Relaxed point defects in Os4Si7Ge (Cc)

Each is one defect in a periodic cell, named by the atoms that it adds and removes. Nearby atoms may have rearranged, and its site needn't be the most stable one. Unless it was free, the lattice is the bulk crystal's, which may come from another functional.

One Os vacancy (Ge6Os23Si42, charge -4), relaxed in r2SCAN:
71
Lattice="10.2374 0 0.0058 5.114 -4.0706 -8.2615 -0.0047 8.1411 -8.2644" pbc="T T T"
Si 11.53 2.471 -14.568
Ge 9.068 2.651 -14.618
Si 6.432 2.463 -14.255
Si 14.046 2.466 -14.228
Os 5.115 4.543 -13.92
Si 11.428 4.235 -12.893
Si 8.957 4.257 -12.813
Os 7.967 2.01 -12.326
Os 12.467 1.991 -12.346
Si 8.916 -0.221 -11.92
Si 11.536 -0.242 -11.885
Si 3.781 3.878 -11.941
Si 6.416 3.868 -11.929
Os 5.137 -0.507 -10.901
Os 10.256 3.533 -10.79
Ge 3.833 1.622 -10.507
Si 6.427 1.632 -10.527
Ge 8.921 5.694 -10.511
Si 11.554 5.691 -10.525
Si 6.371 5.742 -10.156
Si 3.82 5.763 -10.157
Si 8.93 1.589 -10.088
Si 11.509 1.592 -10.071
Os 10.238 -0.493 -9.759
Os 5.127 3.639 -9.787
Si 6.409 -0.203 -8.755
Si 3.814 -0.215 -8.742
Si 8.899 3.867 -8.711
Si 11.554 3.875 -8.716
Si 3.946 7.962 -8.529
Os 7.95 -2.012 -8.27
Os 12.47 -2.021 -8.329
Os 7.296 2.048 -8.284
Os 2.227 6.119 -8.288
Os 2.9 2.065 -8.23
Os 7.933 6.137 -8.216
Si 14.014 -3.853 -7.817
Si 6.412 -3.843 -7.803
Si 8.9 0.175 -7.769
Si 11.55 0.193 -7.761
Si 3.817 4.319 -7.781
Si 6.382 4.31 -7.775
Os 5.129 0.541 -6.772
Os 10.244 4.62 -6.754
Ge 3.792 -1.601 -6.431
Si 6.445 -1.596 -6.424
Ge 8.936 2.478 -6.432
Si 11.55 2.48 -6.409
Si 9.052 -1.834 -6.072
Si 11.361 -1.787 -6.09
Si 3.816 2.467 -5.978
Si 6.394 2.47 -5.99
Os 10.256 0.558 -5.69
Os 5.149 4.502 -5.602
Si 6.442 0.227 -4.662
Si 3.788 0.231 -4.646
Si 1.3 4.293 -4.611
Si 8.937 4.299 -4.6
Os 2.838 -2.051 -4.167
Os 7.368 -2.048 -4.2
Os 2.189 2.03 -4.169
Os 8.021 2.043 -4.14
Si 8.953 -0.212 -3.758
Si 11.511 -0.226 -3.728
Os 5.157 -0.501 -2.783
Ge 3.814 1.543 -2.264
Si 6.445 1.576 -2.295
Si 1.279 1.603 -1.895
Si 8.94 1.597 -1.898
Os 10.244 -0.459 -1.521
Si 6.271 -0.171 -0.421

One Si vacancy (Ge6Os24Si41, charge -2, atomic moments summing to 1.5 μB), loosely relaxed in r2SCAN:
71
Lattice="10.2374 0 0.0058 5.114 -4.0706 -8.2615 -0.0047 8.1411 -8.2644" pbc="T T T"
Si 14.023 4.27 -16.08
Os 10.321 4.601 -14.954
Ge 8.935 2.513 -14.776
Si 11.539 2.459 -14.67
Si 6.397 2.459 -14.267
Si 14.042 2.463 -14.242
Os 5.115 4.535 -13.903
Si 8.938 4.294 -12.882
Si 11.539 4.298 -12.865
Os 8.011 2.037 -12.398
Os 12.431 2.04 -12.401
Si 8.918 -0.241 -11.916
Si 11.519 -0.224 -11.919
Si 3.803 3.896 -11.918
Si 6.421 3.854 -11.928
Os 5.137 -0.505 -10.888
Os 10.255 3.55 -10.881
Si 6.44 1.632 -10.55
Si 11.558 5.687 -10.553
Ge 3.817 1.616 -10.532
Ge 8.932 5.673 -10.533
Si 8.928 1.609 -10.132
Si 11.504 1.61 -10.116
Si 6.385 5.712 -10.123
Si 3.822 5.78 -10.074
Os 10.238 -0.467 -9.768
Os 5.131 3.609 -9.774
Si 3.805 -0.232 -8.728
Si 6.404 -0.208 -8.739
Si 8.928 3.838 -8.729
Si 11.535 3.846 -8.734
Si 6.321 7.905 -8.73
Os 12.441 -2.041 -8.286
Os 7.31 2.034 -8.289
Os 2.138 6.065 -8.313
Os 7.956 -1.964 -8.236
Os 2.88 2.036 -8.241
Os 8.007 6.092 -8.237
Si 6.445 -3.846 -7.803
Si 8.918 0.209 -7.796
Si 11.531 0.213 -7.789
Si 3.783 4.293 -7.82
Si 6.405 4.299 -7.788
Os 5.128 0.53 -6.755
Os 10.242 4.584 -6.739
Ge 3.821 -1.607 -6.405
Si 6.429 -1.615 -6.39
Ge 8.931 2.457 -6.406
Si 11.549 2.459 -6.386
Si 8.943 -1.64 -6.001
Si 11.518 -1.593 -5.979
Si 3.809 2.46 -5.978
Si 6.386 2.471 -5.992
Os 10.249 0.479 -5.638
Os 5.111 4.543 -5.645
Si 6.426 0.224 -4.611
Si 3.82 0.258 -4.579
Si 1.308 4.3 -4.608
Si 8.927 4.308 -4.597
Os 7.333 -2.046 -4.158
Os 2.893 -2.02 -4.12
Os 2.197 2.041 -4.149
Os 8.013 2.046 -4.114
Si 8.929 -0.211 -3.688
Si 11.542 -0.207 -3.648
Os 5.18 -0.5 -2.674
Si 6.436 1.612 -2.272
Ge 3.822 1.446 -2.107
Si 1.297 1.613 -1.857
Si 8.939 1.611 -1.858
Os 10.244 -0.476 -1.513

One Si vacancy (Ge6Os24Si41, charge -1, atomic moments summing to 0.8 μB), loosely relaxed in r2SCAN:
71
Lattice="10.2374 0 0.0058 5.114 -4.0706 -8.2615 -0.0047 8.1411 -8.2644" pbc="T T T"
Si 14.011 4.268 -16.08
Os 10.323 4.591 -14.959
Ge 8.945 2.496 -14.751
Si 11.539 2.437 -14.676
Si 6.397 2.466 -14.256
Si 14.042 2.464 -14.241
Os 5.108 4.535 -13.897
Si 8.928 4.296 -12.873
Si 11.535 4.294 -12.863
Os 8.014 2.04 -12.393
Os 12.428 2.042 -12.405
Si 8.917 -0.236 -11.92
Si 11.522 -0.225 -11.917
Si 3.798 3.892 -11.923
Si 6.417 3.853 -11.922
Os 5.143 -0.508 -10.885
Os 10.259 3.558 -10.88
Ge 3.819 1.615 -10.535
Si 6.443 1.631 -10.548
Ge 8.93 5.671 -10.531
Si 11.557 5.703 -10.549
Si 8.932 1.609 -10.13
Si 11.505 1.613 -10.116
Si 6.386 5.713 -10.116
Si 3.827 5.752 -10.09
Os 10.24 -0.469 -9.768
Os 5.13 3.607 -9.773
Si 3.802 -0.228 -8.725
Si 6.398 -0.209 -8.744
Si 8.935 3.834 -8.729
Si 11.546 3.871 -8.734
Si 6.352 7.9 -8.727
Os 7.944 -1.982 -8.251
Os 12.437 -2.038 -8.287
Os 7.318 2.019 -8.284
Os 2.162 6.109 -8.309
Os 2.883 2.051 -8.244
Os 8.013 6.086 -8.235
Si 6.393 -3.834 -7.79
Si 8.923 0.194 -7.794
Si 11.533 0.222 -7.792
Si 3.798 4.3 -7.814
Si 6.414 4.285 -7.788
Os 5.137 0.518 -6.753
Os 10.248 4.595 -6.742
Ge 3.817 -1.61 -6.407
Si 6.428 -1.623 -6.385
Ge 8.937 2.46 -6.407
Si 11.55 2.464 -6.394
Si 8.941 -1.641 -5.998
Si 11.512 -1.589 -5.987
Si 3.812 2.456 -5.98
Si 6.392 2.461 -5.989
Os 10.246 0.48 -5.642
Os 5.117 4.534 -5.64
Si 6.424 0.222 -4.597
Si 3.817 0.253 -4.583
Si 1.312 4.3 -4.612
Si 8.931 4.308 -4.597
Os 7.325 -2.042 -4.15
Os 2.193 2.039 -4.159
Os 2.886 -2.023 -4.125
Os 8.015 2.045 -4.113
Si 8.926 -0.208 -3.687
Si 11.535 -0.21 -3.657
Os 5.168 -0.488 -2.652
Si 6.435 1.616 -2.269
Ge 3.809 1.493 -2.16
Si 1.287 1.596 -1.871
Si 8.938 1.613 -1.857
Os 10.238 -0.478 -1.514

One Si vacancy (Ge6Os24Si41, charge -3, atomic moments summing to 0.7 μB), loosely relaxed in r2SCAN:
71
Lattice="10.2374 0 0.0058 5.114 -4.0706 -8.2615 -0.0047 8.1411 -8.2644" pbc="T T T"
Si 6.477 4.268 -16.086
Si 14.028 4.27 -16.079
Os 10.324 4.608 -14.947
Ge 8.933 2.522 -14.786
Si 11.536 2.463 -14.663
Si 6.387 2.453 -14.269
Si 14.039 2.465 -14.236
Os 5.116 4.531 -13.902
Si 8.938 4.288 -12.884
Si 11.542 4.306 -12.857
Os 8.007 2.032 -12.4
Os 12.429 2.044 -12.397
Si 8.919 -0.249 -11.914
Si 11.52 -0.222 -11.921
Si 3.805 3.919 -11.896
Si 6.424 3.855 -11.93
Os 5.138 -0.507 -10.888
Os 10.25 3.542 -10.885
Si 6.437 1.636 -10.551
Ge 3.817 1.622 -10.533
Ge 8.931 5.667 -10.536
Si 11.562 5.679 -10.529
Si 8.928 1.603 -10.137
Si 11.506 1.608 -10.115
Si 6.375 5.716 -10.126
Si 3.804 5.874 -10.031
Os 10.245 -0.473 -9.77
Os 5.129 3.615 -9.774
Si 3.808 -0.234 -8.734
Si 6.405 -0.207 -8.742
Si 8.92 3.838 -8.733
Si 11.517 3.834 -8.732
Os 12.446 -2.037 -8.292
Os 7.309 2.034 -8.295
Os 2.121 6.021 -8.276
Os 7.954 -1.957 -8.232
Os 2.88 2.027 -8.24
Os 8 6.094 -8.237
Si 8.921 0.208 -7.801
Si 11.532 0.21 -7.79
Si 3.775 4.289 -7.82
Si 6.4 4.303 -7.79
Os 5.128 0.533 -6.766
Os 10.218 4.575 -6.734
Ge 3.824 -1.608 -6.403
Si 6.429 -1.627 -6.395
Ge 8.926 2.455 -6.411
Si 11.548 2.456 -6.386
Si 8.946 -1.637 -6.002
Si 11.524 -1.59 -5.979
Si 3.807 2.461 -5.981
Si 6.386 2.473 -5.997
Os 10.251 0.48 -5.639
Os 5.111 4.543 -5.644
Si 6.439 0.227 -4.634
Si 3.831 0.266 -4.582
Si 1.302 4.298 -4.611
Si 8.928 4.313 -4.597
Os 7.339 -2.045 -4.164
Os 2.892 -2.011 -4.112
Os 2.198 2.04 -4.149
Os 8.02 2.052 -4.123
Si 8.928 -0.209 -3.691
Si 11.543 -0.207 -3.643
Os 5.212 -0.491 -2.702
Si 6.441 1.607 -2.285
Ge 3.833 1.406 -2.077
Si 1.299 1.61 -1.854
Si 8.94 1.609 -1.863
Os 10.235 -0.476 -1.516
Si 6.313 -0.234 -0.472

One interstitial Os atom (Ge6Os25Si42, charge +4), loosely relaxed in r2SCAN:
73
Lattice="10.2374 0 0.0058 5.114 -4.0706 -8.2615 -0.0047 8.1411 -8.2644" pbc="T T T"
Si 6.426 4.247 -16.075
Si 14.03 4.21 -16.114
Os 10.25 4.573 -15.007
Ge 8.936 2.436 -14.663
Si 11.553 2.443 -14.655
Si 6.408 2.416 -14.247
Si 14.034 2.407 -14.239
Os 5.111 4.46 -13.927
Si 8.973 4.259 -12.867
Si 11.501 4.262 -12.861
Os 8.013 2.044 -12.367
Os 12.423 2.041 -12.396
Os 2.788 6.079 -12.39
Os 7.458 6.07 -12.394
Si 8.924 -0.188 -11.926
Si 11.542 -0.198 -11.899
Si 3.791 3.84 -11.932
Si 6.43 3.817 -11.89
Os 5.135 -0.509 -10.877
Os 10.256 3.516 -10.872
Ge 3.813 1.614 -10.533
Si 6.438 1.609 -10.537
Ge 8.971 5.636 -10.497
Si 11.536 5.649 -10.514
Si 8.925 1.611 -10.109
Si 11.524 1.616 -10.103
Si 3.793 5.66 -10.061
Si 6.413 5.678 -10.061
Os 10.256 -0.455 -9.76
Os 5.128 3.606 -9.776
Si 3.804 -0.211 -8.772
Si 6.424 -0.223 -8.763
Si 8.936 3.798 -8.726
Si 11.531 3.814 -8.73
Si 3.758 7.894 -8.66
Si 6.463 7.886 -8.66
Os 12.388 -2.056 -8.315
Os 7.297 2.012 -8.276
Os 2.173 6.071 -8.277
Os 8.043 -2.029 -8.239
Os 2.906 2.035 -8.23
Os 8.021 6.062 -8.232
Si 8.936 0.222 -7.798
Si 11.529 0.24 -7.788
Si 3.795 4.279 -7.811
Si 6.416 4.281 -7.789
Os 5.103 0.494 -6.782
Os 10.248 4.574 -6.758
Ge 3.703 -1.729 -6.579
Si 6.514 -1.702 -6.554
Ge 8.941 2.47 -6.4
Si 11.548 2.482 -6.394
Si 8.977 -1.612 -5.987
Si 11.458 -1.604 -6.001
Si 3.815 2.504 -6
Si 6.382 2.481 -6.021
Os 10.252 0.484 -5.631
Os 5.139 4.53 -5.632
Si 3.547 0.373 -4.752
Os 5.159 -1.239 -4.714
Si 6.703 0.38 -4.619
Si 1.293 4.313 -4.606
Si 8.941 4.326 -4.599
Os 2.17 2.07 -4.128
Os 8.067 2.082 -4.075
Si 8.998 -0.213 -3.635
Si 11.513 -0.216 -3.619
Os 5.129 -0.485 -2.394
Ge 3.819 1.64 -2.253
Si 6.446 1.658 -2.267
Si 1.281 1.627 -1.843
Si 8.951 1.62 -1.84
Os 10.265 -0.476 -1.495

One interstitial Os atom (Ge6Os25Si42, charge -2), loosely relaxed in r2SCAN:
73
Lattice="10.2374 0 0.0058 5.114 -4.0706 -8.2615 -0.0047 8.1411 -8.2644" pbc="T T T"
Si 14.049 4.293 -16.061
Os 10.262 4.56 -15.027
Si 11.562 2.446 -14.634
Si 6.416 2.45 -14.295
Si 14.057 2.475 -14.23
Os 5.152 4.534 -13.94
Si 8.942 4.259 -12.937
Si 11.542 4.295 -12.874
Os 8.046 2.003 -12.433
Os 12.449 2.063 -12.385
Si 8.922 -0.247 -11.954
Si 6.495 3.849 -12.031
Si 3.853 3.865 -11.999
Si 11.574 -0.218 -11.854
Os 10.227 3.574 -10.932
Os 5.162 -0.497 -10.837
Si 6.458 1.614 -10.587
Si 11.537 5.7 -10.581
Ge 8.949 5.685 -10.548
Ge 3.799 1.68 -10.425
Si 8.943 1.581 -10.173
Si 6.456 5.748 -10.16
Si 3.863 5.753 -10.215
Si 11.433 1.596 -10.142
Os 5.266 3.69 -10.014
Os 10.221 -0.53 -9.794
Si 11.373 3.873 -8.77
Si 6.436 -0.241 -8.73
Si 8.914 3.852 -8.747
Si 3.818 7.91 -8.726
Si 3.74 -0.124 -8.594
Si 3.463 4.239 -8.364
Os 2.153 6.161 -8.352
Os 8.045 -2.054 -8.252
Os 12.424 -2.065 -8.262
Os 7.436 1.996 -8.328
Os 12.743 2.011 -8.229
Os 8.062 6.147 -8.238
Si 6.435 -3.836 -7.797
Si 8.928 0.176 -7.8
Si 11.434 0.151 -7.758
Si 6.536 4.408 -7.832
Os 4.978 2.723 -7.634
Os 10.197 4.621 -6.727
Os 5.272 0.371 -6.648
Ge 3.857 6.367 -6.494
Si 6.496 -1.662 -6.404
Ge 3.85 -1.637 -6.417
Ge 8.899 2.477 -6.361
Si 11.42 2.472 -6.339
Si 8.95 -1.639 -5.984
Si 11.506 -1.621 -5.984
Si 3.615 2.338 -5.882
Si 6.453 2.434 -5.79
Os 10.2 0.439 -5.591
Os 5.234 4.511 -5.521
Si 3.839 0.218 -4.588
Si 6.495 0.216 -4.556
Si 1.281 4.301 -4.594
Si 8.94 4.34 -4.532
Os 7.365 -2.036 -4.164
Os 2.898 -2.021 -4.137
Os 2.123 2.019 -4.102
Os 8.08 2.053 -4.024
Si 8.934 -0.2 -3.627
Si 11.524 -0.228 -3.642
Os 5.166 -0.489 -2.641
Ge 3.809 1.587 -2.279
Si 6.459 1.617 -2.252
Si 1.27 1.622 -1.817
Si 8.955 1.651 -1.787
Os 10.251 -0.464 -1.496
Si 6.447 -0.218 -0.474

One interstitial Os atom (Ge6Os25Si42, charge -4), loosely relaxed in r2SCAN:
73
Lattice="10.2374 0 0.0058 5.114 -4.0706 -8.2615 -0.0047 8.1411 -8.2644" pbc="T T T"
Os 10.272 4.547 -15.021
Si 11.547 2.427 -14.639
Si 6.414 2.458 -14.282
Si 14.041 2.482 -14.243
Os 5.146 4.551 -13.976
Si 8.936 4.247 -12.939
Si 11.526 4.296 -12.868
Os 8.034 2.026 -12.417
Os 12.422 2.066 -12.396
Si 3.807 3.883 -12.059
Si 6.475 3.848 -12.049
Si 8.924 -0.234 -11.946
Si 11.582 -0.227 -11.841
Os 10.206 3.569 -10.914
Os 5.17 -0.497 -10.811
Si 11.526 5.702 -10.57
Si 6.438 1.704 -10.491
Ge 8.932 5.673 -10.541
Ge 3.761 1.686 -10.427
Si 6.426 5.73 -10.186
Si 3.831 5.761 -10.236
Si 8.923 1.559 -10.137
Si 11.418 1.593 -10.136
Os 5.149 3.722 -10.143
Os 10.234 -0.547 -9.791
Si 6.463 -0.253 -8.739
Si 8.892 3.82 -8.707
Si 11.36 3.886 -8.747
Si 3.822 7.888 -8.721
Si 3.764 -0.086 -8.613
Si 3.464 4.237 -8.43
Os 8.072 -2.089 -8.253
Os 12.432 -2.064 -8.267
Os 2.134 6.171 -8.327
Os 8.039 6.154 -8.254
Os 7.475 1.904 -8.227
Os 12.7 2.018 -8.222
Si 6.552 4.378 -7.857
Si 6.438 -3.835 -7.801
Si 14.048 -3.846 -7.801
Si 8.967 0.135 -7.783
Si 11.444 0.146 -7.751
Os 5.005 2.741 -7.685
Os 5.321 0.361 -6.681
Os 10.192 4.639 -6.7
Ge 3.849 6.314 -6.486
Si 6.516 -1.667 -6.418
Ge 3.856 -1.611 -6.429
Ge 8.945 2.471 -6.328
Si 11.446 2.497 -6.314
Si 8.964 -1.65 -5.982
Si 11.513 -1.627 -5.989
Si 3.666 2.348 -5.896
Si 6.474 2.439 -5.811
Os 10.218 0.423 -5.573
Os 5.258 4.481 -5.499
Si 3.859 0.247 -4.621
Si 6.508 0.214 -4.572
Si 1.278 4.326 -4.551
Si 8.939 4.348 -4.516
Os 2.879 -1.988 -4.152
Os 7.375 -2.036 -4.176
Os 2.135 2.039 -4.1
Os 8.092 2.051 -4.009
Si 8.939 -0.202 -3.62
Si 11.529 -0.21 -3.631
Os 5.163 -0.479 -2.659
Ge 3.816 1.583 -2.286
Si 6.468 1.61 -2.254
Si 1.283 1.624 -1.816
Si 8.964 1.657 -1.778
Os 10.248 -0.462 -1.492
Si 6.439 -0.22 -0.484

One interstitial Os atom (Ge6Os25Si42, charge +5, atomic moments summing to 0.8 μB), loosely relaxed in r2SCAN:
73
Lattice="10.2374 0 0.0058 5.114 -4.0706 -8.2615 -0.0047 8.1411 -8.2644" pbc="T T T"
Si 6.422 4.244 -16.084
Si 14.032 4.214 -16.121
Os 10.25 4.573 -15.022
Ge 8.938 2.439 -14.666
Si 11.555 2.44 -14.66
Si 6.413 2.413 -14.248
Si 14.034 2.405 -14.233
Os 5.121 4.47 -13.928
Si 8.974 4.261 -12.869
Si 11.493 4.257 -12.863
Os 8.013 2.048 -12.369
Os 12.424 2.044 -12.398
Os 2.769 6.076 -12.395
Os 7.453 6.081 -12.411
Si 8.922 -0.181 -11.925
Si 11.536 -0.192 -11.899
Si 3.795 3.844 -11.93
Si 6.428 3.817 -11.888
Os 5.133 -0.51 -10.875
Os 10.254 3.512 -10.875
Ge 3.812 1.614 -10.533
Si 6.437 1.611 -10.538
Ge 8.969 5.631 -10.504
Si 11.532 5.645 -10.515
Si 8.923 1.613 -10.108
Si 11.524 1.615 -10.101
Si 3.793 5.66 -10.056
Si 6.416 5.669 -10.057
Os 10.255 -0.45 -9.756
Os 5.128 3.607 -9.775
Si 3.81 -0.21 -8.764
Si 6.428 -0.221 -8.768
Si 8.937 3.796 -8.725
Si 11.529 3.813 -8.734
Si 3.749 7.89 -8.66
Si 6.485 7.882 -8.654
Os 12.391 -2.056 -8.307
Os 7.295 2.009 -8.272
Os 2.174 6.066 -8.279
Os 8.038 -2.029 -8.248
Os 2.911 2.035 -8.226
Os 8.031 6.062 -8.233
Si 8.935 0.225 -7.797
Si 11.529 0.243 -7.784
Si 3.802 4.277 -7.809
Si 6.42 4.28 -7.79
Os 5.126 0.468 -6.755
Os 10.251 4.574 -6.757
Ge 3.708 -1.734 -6.575
Si 6.526 -1.705 -6.543
Ge 8.94 2.472 -6.4
Si 11.551 2.482 -6.394
Si 8.982 -1.608 -5.995
Si 11.452 -1.598 -6.003
Si 3.818 2.506 -6.001
Si 6.388 2.488 -6.016
Os 10.247 0.491 -5.629
Os 5.136 4.532 -5.633
Si 3.52 0.367 -4.753
Os 5.128 -1.237 -4.68
Si 6.722 0.361 -4.669
Si 1.293 4.315 -4.604
Si 8.945 4.324 -4.601
Os 2.171 2.069 -4.125
Os 8.05 2.079 -4.071
Si 8.994 -0.205 -3.634
Si 11.501 -0.221 -3.617
Os 5.143 -0.482 -2.387
Ge 3.82 1.645 -2.257
Si 6.448 1.677 -2.26
Si 1.277 1.624 -1.843
Si 8.949 1.62 -1.837
Os 10.258 -0.482 -1.5

One interstitial Os atom (Ge6Os25Si42, charge +3, atomic moments summing to 0.8 μB), loosely relaxed in r2SCAN:
73
Lattice="10.2374 0 0.0058 5.114 -4.0706 -8.2615 -0.0047 8.1411 -8.2644" pbc="T T T"
Si 6.432 4.246 -16.072
Si 14.03 4.212 -16.103
Os 10.25 4.575 -15.008
Ge 8.937 2.442 -14.662
Si 11.552 2.448 -14.652
Si 6.415 2.41 -14.247
Si 14.034 2.407 -14.234
Os 5.122 4.44 -13.919
Si 8.968 4.266 -12.863
Si 11.502 4.264 -12.862
Os 8.016 2.042 -12.364
Os 12.424 2.04 -12.395
Os 2.779 6.08 -12.377
Os 7.447 6.076 -12.387
Si 8.922 -0.191 -11.923
Si 11.541 -0.201 -11.898
Si 3.789 3.838 -11.928
Si 6.434 3.819 -11.892
Os 5.138 -0.505 -10.874
Os 10.256 3.517 -10.868
Ge 3.813 1.613 -10.531
Si 6.44 1.612 -10.534
Ge 8.969 5.642 -10.495
Si 11.533 5.653 -10.507
Si 8.928 1.607 -10.107
Si 11.52 1.61 -10.102
Si 3.794 5.665 -10.067
Si 6.416 5.673 -10.055
Os 10.25 -0.465 -9.764
Os 5.129 3.606 -9.773
Si 3.803 -0.214 -8.756
Si 6.427 -0.22 -8.752
Si 8.934 3.803 -8.724
Si 11.531 3.816 -8.73
Si 3.776 7.89 -8.674
Si 6.452 7.893 -8.674
Os 12.388 -2.051 -8.315
Os 7.301 2.02 -8.279
Os 2.18 6.07 -8.276
Os 8.048 -2.038 -8.248
Os 2.902 2.036 -8.234
Os 8.02 6.069 -8.225
Si 8.929 0.218 -7.806
Si 11.529 0.236 -7.791
Si 3.799 4.28 -7.809
Si 6.417 4.285 -7.784
Os 5.115 0.535 -6.786
Os 10.25 4.573 -6.756
Ge 3.693 -1.746 -6.577
Si 6.53 -1.7 -6.551
Ge 8.94 2.468 -6.401
Si 11.547 2.478 -6.395
Si 8.975 -1.618 -5.985
Si 11.464 -1.612 -5.995
Si 3.815 2.512 -6.001
Si 6.389 2.492 -6.014
Os 10.249 0.479 -5.632
Os 5.135 4.537 -5.626
Os 5.139 -1.245 -4.756
Si 3.552 0.383 -4.761
Si 6.693 0.379 -4.642
Si 1.293 4.315 -4.603
Si 8.943 4.326 -4.598
Os 2.163 2.074 -4.13
Os 8.067 2.088 -4.08
Si 8.988 -0.204 -3.633
Si 11.509 -0.213 -3.615
Os 5.138 -0.517 -2.413
Ge 3.822 1.615 -2.263
Si 6.444 1.637 -2.268
Si 1.282 1.63 -1.843
Si 8.948 1.627 -1.84
Os 10.262 -0.473 -1.49

One interstitial Os atom (Ge6Os25Si42, charge -1, atomic moments summing to 0.8 μB), loosely relaxed in r2SCAN:
73
Lattice="10.2374 0 0.0058 5.114 -4.0706 -8.2615 -0.0047 8.1411 -8.2644" pbc="T T T"
Si 14.046 4.292 -16.064
Os 10.252 4.559 -15.028
Si 11.562 2.456 -14.633
Si 6.413 2.456 -14.288
Si 14.059 2.471 -14.233
Os 5.145 4.534 -13.942
Si 8.941 4.266 -12.925
Si 11.539 4.293 -12.87
Os 8.042 2.013 -12.418
Os 12.449 2.055 -12.386
Si 3.847 3.868 -11.998
Si 6.482 3.858 -12.027
Si 8.916 -0.231 -11.925
Si 11.574 -0.218 -11.855
Os 10.245 3.563 -10.916
Os 5.146 -0.504 -10.842
Si 6.461 1.619 -10.576
Ge 8.95 5.681 -10.555
Si 11.537 5.693 -10.574
Ge 3.813 1.665 -10.457
Si 8.956 1.587 -10.16
Si 6.447 5.749 -10.166
Si 3.854 5.752 -10.215
Si 11.459 1.588 -10.124
Os 5.245 3.693 -10.01
Os 10.224 -0.528 -9.791
Si 11.404 3.843 -8.753
Si 8.934 3.856 -8.753
Si 3.771 -0.198 -8.683
Si 6.431 -0.228 -8.729
Si 3.809 7.91 -8.726
Os 12.416 -2.059 -8.275
Os 7.451 2.008 -8.328
Si 3.501 4.269 -8.309
Os 2.148 6.145 -8.344
Os 8.029 -2.046 -8.244
Os 2.592 1.969 -8.22
Os 8.064 6.148 -8.245
Si 6.427 -3.838 -7.797
Si 8.926 0.181 -7.8
Si 11.428 0.154 -7.765
Si 6.561 4.42 -7.806
Os 5.018 2.738 -7.625
Os 5.185 0.372 -6.671
Os 10.218 4.613 -6.73
Ge 3.851 6.386 -6.48
Ge 3.816 -1.65 -6.416
Si 6.465 -1.65 -6.408
Ge 8.922 2.473 -6.372
Si 11.453 2.468 -6.344
Si 8.941 -1.635 -5.987
Si 11.5 -1.623 -5.987
Si 3.657 2.414 -5.828
Si 6.465 2.434 -5.796
Os 10.208 0.445 -5.601
Os 5.217 4.516 -5.516
Si 3.81 0.218 -4.589
Si 6.461 0.211 -4.577
Si 1.284 4.306 -4.59
Si 8.94 4.332 -4.547
Os 7.355 -2.029 -4.171
Os 2.886 -2.026 -4.134
Os 2.126 2.027 -4.096
Os 8.069 2.045 -4.045
Si 8.93 -0.207 -3.644
Si 11.521 -0.228 -3.641
Os 5.157 -0.487 -2.646
Ge 3.804 1.587 -2.271
Si 6.45 1.613 -2.263
Si 1.266 1.618 -1.819
Si 8.945 1.626 -1.809
Os 10.247 -0.467 -1.5
Si 6.439 -0.219 -0.478

One interstitial Os atom (Ge6Os25Si42, charge -3, atomic moments summing to 0.8 μB), loosely relaxed in r2SCAN:
73
Lattice="10.2374 0 0.0058 5.114 -4.0706 -8.2615 -0.0047 8.1411 -8.2644" pbc="T T T"
Si 14.046 4.291 -16.063
Os 10.263 4.557 -15.026
Si 11.554 2.448 -14.629
Si 6.416 2.452 -14.292
Si 14.051 2.478 -14.233
Os 5.15 4.541 -13.955
Si 8.941 4.253 -12.94
Si 11.537 4.3 -12.868
Os 8.044 2.009 -12.427
Os 12.441 2.07 -12.389
Si 6.493 3.848 -12.046
Si 3.841 3.871 -12.02
Si 8.923 -0.242 -11.946
Si 11.58 -0.219 -11.845
Os 10.219 3.572 -10.925
Os 5.162 -0.501 -10.828
Si 6.447 1.638 -10.564
Si 11.534 5.701 -10.575
Ge 8.941 5.68 -10.545
Ge 3.783 1.679 -10.42
Si 8.935 1.575 -10.158
Si 3.859 5.749 -10.224
Si 6.444 5.736 -10.171
Si 11.428 1.596 -10.142
Os 5.232 3.688 -10.077
Os 10.225 -0.538 -9.792
Si 11.369 3.876 -8.758
Si 6.442 -0.245 -8.734
Si 8.901 3.841 -8.735
Si 3.817 7.9 -8.724
Si 3.753 -0.112 -8.608
Si 3.467 4.236 -8.404
Os 8.057 -2.065 -8.254
Os 12.427 -2.066 -8.265
Os 7.442 1.967 -8.293
Os 2.142 6.167 -8.341
Os 12.724 2.006 -8.231
Os 8.048 6.145 -8.242
Si 6.436 -3.835 -7.8
Si 11.437 0.146 -7.756
Si 8.939 0.165 -7.795
Si 6.541 4.4 -7.797
Os 4.984 2.74 -7.647
Os 5.293 0.361 -6.665
Os 10.194 4.626 -6.716
Ge 3.853 6.343 -6.495
Si 6.504 -1.664 -6.412
Ge 3.851 -1.626 -6.421
Ge 8.916 2.474 -6.351
Si 11.435 2.478 -6.331
Si 8.955 -1.643 -5.985
Si 11.51 -1.624 -5.986
Si 3.644 2.365 -5.874
Si 6.456 2.434 -5.801
Os 10.205 0.433 -5.586
Os 5.249 4.517 -5.495
Si 3.847 0.233 -4.606
Si 6.498 0.214 -4.565
Si 1.28 4.309 -4.58
Si 8.938 4.344 -4.525
Os 7.37 -2.036 -4.171
Os 2.891 -2.008 -4.141
Os 2.127 2.03 -4.097
Os 8.083 2.052 -4.021
Si 8.936 -0.202 -3.625
Si 11.527 -0.22 -3.639
Os 5.166 -0.486 -2.648
Ge 3.813 1.583 -2.282
Si 6.462 1.613 -2.254
Si 1.274 1.622 -1.817
Si 8.957 1.652 -1.784
Os 10.248 -0.464 -1.496
Si 6.441 -0.22 -0.478
